Relaxed structures: amorphous Hf78Ti17Al5 oxide

A learned potential made each cell by melting and quenching, and DFT then relaxed it at 0 K.

A cell of the glass, with its volume free (Al2Hf26O67Ti6), relaxed in r2SCAN+rVV10:
101
Lattice="10.6443 0 0 0 10.6443 0 0 0 10.6443" pbc="T T T"
Hf 1.757 0.325 0.141
Ti 9.175 1.212 0.223
O 2.273 2.612 0.174
O 4.14 4.3 0.274
O 0.653 4.779 0.342
O 8.171 10.306 0.63
Hf 4.058 7.522 0.689
O 2.429 9.023 0.971
O 10.582 10.537 0.992
Hf 6.207 4.807 1.132
O 8.128 5.653 1.218
O 5.2 1.709 1.325
Hf 2.434 4.278 1.465
O 2.533 6.361 1.626
O 9.379 2.114 1.679
Hf 0.944 7.6 1.804
O 5.313 6.436 1.947
O 9.506 8.239 1.887
O 2.17 0.774 2.036
Al 8.276 9.686 2.33
O 4.503 8.687 2.464
O 1.024 3.205 2.589
O 6.321 3.638 2.766
Hf 0.333 1.285 2.857
O 0.062 6.087 2.862
Ti 5.813 1.68 3.027
O 3.644 3.986 2.991
O 7.249 8.362 3.008
O 7.249 0.437 3.078
Hf 3.071 9.942 3.094
Hf 8.653 6.779 3.163
O 1.347 8.733 3.408
O 9.582 10.35 3.543
Ti 5.586 7.505 3.558
O 8.719 4.766 3.691
O 4.376 0.786 3.798
Hf 10.616 4.285 3.955
O 6.806 6.189 4.138
O 1.529 0.521 4.435
O 9.865 2.347 4.376
O 3.949 6.554 4.431
Hf 8.424 0.935 4.75
O 6.82 2.226 4.763
Hf 7.15 4.264 4.815
Hf 3.612 4.569 4.814
O 1.696 4.104 5.036
O 9.428 7.743 4.96
Hf 0.275 9.144 5.09
O 3.204 9.465 5.14
O 5.474 8.392 5.293
Ti 3.053 0.686 5.656
O 3.541 2.545 5.705
O 10.385 5.327 5.743
O 5.358 4.236 5.795
O 10.074 0.083 6.122
O 7.517 10.462 6.14
Hf 3.649 7.646 6.152
O 1.314 7.945 6.349
Al 6.781 8.9 6.292
O 8.075 4.641 6.596
Ti 5.114 2.525 6.735
O 2.912 5.674 6.812
O 4.729 0.646 6.858
Hf 9.245 6.54 6.926
Hf 1.154 4.519 6.957
O 7.491 7.485 6.963
O 2.065 0.523 7.133
O 6.997 2.329 7.271
O 0.308 2.772 7.614
O 4.983 6.78 7.618
Hf 0.241 0.736 7.838
O 3.16 8.717 7.861
O 6.294 9.353 7.983
O 9.902 8.113 8.14
Hf 7.332 0.567 8.184
O 0.236 5.893 8.201
O 4.618 3.356 8.273
Hf 1.31 7.8 8.467
Hf 7.797 3.76 8.562
Hf 4.42 10.058 8.618
O 2.187 4.171 8.751
Hf 3.947 5.399 8.765
O 8.032 5.814 8.814
O 9.144 10.488 8.761
Hf 6.538 7.439 8.906
O 0.96 9.737 9.213
O 5.779 0.91 9.342
O 8.231 1.946 9.436
O 9.551 3.993 9.551
O 2.816 6.808 9.624
O 3.367 0.705 9.675
Ti 0.813 3.427 9.714
O 0.268 1.554 9.835
O 5.043 8.724 10.03
O 6.474 3.684 10.108
O 5.436 6.193 10.088
Hf 9.571 9.059 10.143
Hf 4.562 2.35 10.222
O 8.094 7.801 10.179
Hf 9.464 5.862 10.339
O 0.24 7.446 10.475

A cell of the glass, with its volume free (Al2Hf26O65Ti5), relaxed in r2SCAN+rVV10:
98
Lattice="10.3883 0 0 0 10.3883 0 0 0 10.3883" pbc="T T T"
Hf 8.204 0.75 0.001
O 0.881 3.521 0.243
Hf 0.55 8.91 0.246
O 1.686 0.623 0.252
Ti 6.676 5.039 0.295
O 4.862 4.43 0.412
Hf 10.244 5.578 0.412
O 7.572 9.244 0.412
O 3.88 1.936 0.575
O 7.965 6.482 0.753
Al 0.65 1.921 0.95
Hf 2.826 3.944 0.897
O 7.247 3.449 1.048
O 1.865 5.701 1.042
O 4.745 9.597 1.13
O 9.353 1.917 1.345
O 6.879 1.1 1.529
O 4.067 6.99 1.529
O 2.311 8.769 1.476
Hf 3.077 0.294 1.842
Hf 5.452 2.705 1.764
O 0.134 7.277 1.835
O 10.19 9.997 1.855
O 9.372 4.801 2.15
O 6.269 5.583 2.207
O 1.822 2.186 2.283
Hf 6.383 9.703 2.336
Hf 2.246 6.946 2.623
O 3.879 3.899 2.711
Hf 8.409 3.041 2.761
O 7.933 8.331 2.812
O 4.727 1.006 2.901
Hf 8.054 6.297 2.898
Al 5.121 6.71 2.918
Hf 9.935 8.691 3.229
O 6.507 2.769 3.537
O 5.199 8.438 3.553
O 2.266 0.091 3.708
O 1.518 5.289 3.783
O 10.025 2.827 4.006
O 3.836 6.336 4.09
O 1.4 8.15 4.15
O 6.874 0.213 4.199
Hf 1.419 1.873 4.327
O 8.175 4.617 4.301
O 6.509 6.562 4.45
O 9.428 6.816 4.445
Hf 3.275 4.42 4.738
Hf 5.23 1.619 4.796
O 3.345 2.334 4.765
Hf 10.264 4.799 4.871
O 9.244 9.471 4.941
O 5.224 3.796 5.476
Hf 2.291 9.456 5.496
O 1.525 3.599 5.573
Ti 6.603 4.994 5.56
Hf 5.18 7.845 5.551
O 4.233 10.148 5.781
Ti 7.778 10.371 5.808
O 1.054 0.647 5.915
Hf 9.601 7.924 6.29
O 8.794 1.461 6.362
O 3.308 7.836 6.41
O 6.365 1.311 6.487
O 0.37 6.192 6.487
O 6.464 9.054 6.462
O 5.519 6.094 6.684
O 7.702 4.435 6.887
O 3.041 5.047 6.914
O 10.011 3.833 6.972
O 0.944 8.703 7.004
O 8.767 9.506 7.355
O 8.368 6.908 7.54
Hf 10.158 0.667 7.666
Hf 1.568 3.782 7.708
O 4.217 1.734 7.828
Hf 7.449 2.531 7.79
Hf 2.029 6.975 7.77
Ti 9.296 5.275 7.888
Hf 5.306 10.308 7.855
O 1.455 1.815 8.222
Hf 4.716 4.969 8.368
O 6.189 3.663 8.806
O 0.819 5.413 8.769
O 9.028 1.995 8.872
O 6.717 0.899 8.97
O 3.664 6.538 8.999
O 5.684 8.611 9.017
O 3.651 10.092 9.086
Ti 3.108 1.494 9.173
O 3.083 3.708 9.159
O 6.254 6.187 9.301
O 1.991 8.21 9.38
O 8.761 4.77 9.504
Hf 7.626 7.709 9.455
O 9.875 10.19 9.525
O 9.79 7.434 9.736
Hf 3.936 8.234 10.187

A cell of the glass, with its volume free (Al2Hf26O67Ti6), relaxed in r2SCAN+rVV10:
101
Lattice="10.5747 0 0 0 10.5747 0 0 0 10.5747" pbc="T T T"
O 6.787 5.19 0.002
Hf 3.743 0.274 0.507
Hf 3.563 3.831 0.528
O 3.694 8.758 0.806
O 1.618 0.14 0.864
O 8.435 7.273 0.99
O 10.573 8.718 1.074
Hf 9.402 3.408 1.236
O 4.141 5.818 1.266
Hf 10.445 6.583 1.274
O 7.709 2.014 1.397
O 5.47 3.516 1.448
O 3.661 1.957 1.516
O 5.642 0.057 1.569
O 6.15 7.69 1.624
O 8.171 9.872 1.712
O 1.861 7.092 1.758
Ti 1.641 9.057 1.834
Hf 6.262 5.569 1.881
O 0.058 2.131 2.027
O 8.024 4.598 2.251
O 0.021 4.768 2.525
Ti 7.087 0.661 2.581
O 2.667 4.049 2.651
Ti 7.995 8.164 2.713
Hf 4.957 8.956 2.699
O 3.207 10.089 2.655
O 9.669 7.013 3.114
Hf 4.418 2.943 3.312
Hf 3.089 6.003 3.274
Hf 0.914 3.085 3.535
O 5.118 4.91 3.455
O 5.692 1.47 3.703
O 7.2 6.617 3.68
O 1.193 9.235 3.685
O 6.634 9.35 3.736
O 4.422 7.403 3.807
Hf 8.871 5.232 4.04
O 8.987 9.057 4.103
O 2.688 1.8 4.182
O 9.415 3.287 4.187
O 7.9 0.845 4.441
O 1.54 6.625 4.418
Ti 2.548 10.513 4.453
Hf 10.537 7.987 4.845
O 0.395 1.48 4.95
O 4.236 10.172 4.985
Hf 5.667 6.03 5.161
Ti 9.218 1.79 5.334
O 4.677 3.16 5.323
O 7.34 4.762 5.349
O 3.627 5.485 5.289
O 1.352 3.92 5.375
O 9.838 6.142 5.611
Hf 7.684 9.552 5.667
Hf 5.287 1.226 5.779
O 6.172 7.754 6.238
Hf 1.906 5.818 6.286
O 1.921 10.451 6.256
Hf 1.83 2.159 6.411
O 9.067 8.429 6.481
O 8.958 0.473 6.713
O 0.978 7.844 6.721
O 9.006 3.022 6.812
O 6.387 10.515 6.943
O 3.715 1.661 7.013
O 5.571 5.255 7.13
O 6.224 2.566 7.222
O 3.343 7.184 7.219
Hf 7.447 4.209 7.297
Hf 4.43 3.61 7.443
O 2.475 3.978 7.586
Al 5.018 7.609 7.602
Hf 9.797 6.999 7.658
Hf 2.483 9.076 7.791
O 0.488 5.462 7.86
O 0.644 2.083 7.997
O 8.053 5.985 8.108
O 4.529 9.245 8.182
Hf 9.08 1.646 8.419
Al 6.053 10.246 8.72
O 2.496 0.165 9.135
O 7.817 3.225 9.167
Hf 0.918 4.04 9.203
O 5.207 6.932 9.261
O 10.164 0.043 9.407
O 9.362 7.806 9.401
O 1.951 8.037 9.408
O 7.632 0.667 9.497
O 4.778 3.514 9.48
O 7.009 8.901 9.466
O 5.156 0.883 9.715
Hf 7.293 6.879 9.779
Ti 1.109 1.05 9.922
O 10.127 2.562 10.031
O 2.385 5.232 10.075
O 2.114 2.672 10.201
Hf 6.402 2.441 10.332
Hf 3.423 7.032 10.28
Hf 8.817 9.508 10.395
O 10.194 5.02 10.572

A cell of the glass, with its volume free (Al2Hf26O67Ti6), relaxed in r2SCAN+rVV10:
101
Lattice="10.6391 0 0 0 10.6391 0 0 0 10.6391" pbc="T T T"
Hf 5.233 8.221 0.07
Hf 1.67 9.972 0.127
O 1.577 1.595 0.242
O 3.837 3.155 0.349
O 8.773 9.023 0.326
O 8.501 4.999 0.36
O 3.343 8.724 0.374
Hf 9.173 0.448 0.527
O 2.452 5.839 0.528
O 7.421 1.634 0.599
O 5.943 4.64 0.688
O 6.894 7.063 0.945
O 10.582 3.896 1.228
O 5.929 9.531 1.501
O 0.261 0.021 1.643
Ti 2.78 7.171 1.607
O 4.561 7.021 1.797
O 5.351 2.027 1.941
O 9.77 7.004 1.908
Hf 0.857 2.203 1.987
Al 3.932 3.132 2.093
Hf 8.122 8.313 2.117
O 3.13 0.453 2.239
O 9.454 1.881 2.228
Hf 9.208 5.016 2.304
O 1.627 8.6 2.304
Hf 5.977 5.696 2.446
O 8.252 10.407 2.385
Ti 4.956 0.044 2.546
Hf 7.391 1.971 2.724
O 2.336 3.295 2.807
O 7.474 3.98 2.782
O 4.518 4.459 3.135
O 2.109 6.228 3.175
O 7.68 6.442 3.368
Hf 0.379 7.401 3.494
Hf 9.692 0.163 3.836
O 4.32 9.5 3.818
Hf 2.242 10.028 3.834
O 6.132 0.674 3.852
O 0.918 1.253 3.939
O 10.344 5.34 3.889
O 9.109 8.587 3.88
O 5.443 6.713 4.302
Hf 2.874 4.75 4.381
O 8.391 1.588 4.482
O 0.447 9.433 4.614
O 2.512 8.215 4.873
O 3.536 3.02 5.262
O 1.205 3.864 5.391
Hf 4.544 8.188 5.35
Hf 7.065 6.254 5.483
O 0.098 7.101 5.504
O 2.62 0.319 5.626
Ti 1.68 1.997 5.727
O 8.345 4.735 5.662
Hf 6.98 0.643 5.767
Al 9.651 8.611 5.786
O 6.384 2.608 5.859
O 3.366 6.136 5.94
O 8.984 10.297 5.867
Hf 10.382 5.07 6.031
O 6.282 9.362 6.042
O 8.284 7.545 6.325
O 0.281 1.495 6.705
Hf 1.771 7.674 6.741
O 5.02 0.771 6.796
Hf 4.641 2.868 6.901
O 5.916 4.738 6.88
O 5.737 7.193 6.856
O 3.499 8.956 7.026
Hf 7.67 3.526 7.188
Ti 3.466 0.099 7.397
O 7.974 1.526 7.438
O 2.716 1.981 7.41
O 0.992 5.881 7.381
O 0.07 8.752 7.408
O 9.597 4.018 7.704
Hf 4.404 5.94 7.836
Ti 6.905 8.544 7.756
Hf 9.657 0.508 7.889
O 3.608 4.206 8.259
O 8.365 9.563 8.304
O 2.857 7.087 8.446
O 4.917 2.141 8.927
O 7.775 7.104 8.955
O 5.751 9.133 9.001
O 7.163 3.954 9.143
O 2.776 0.192 9.193
Hf 9.708 8.171 9.324
Hf 1.478 6.005 9.449
Hf 2.733 2.499 9.452
O 1.201 3.916 9.458
O 10.141 6.11 9.512
O 9.516 1.903 9.609
O 5.305 6.442 9.581
O 10.505 10.282 9.626
Hf 9.833 3.918 9.795
Ti 7.067 5.741 10.065
O 0.964 8.084 10.131
Hf 5.896 2.797 10.503
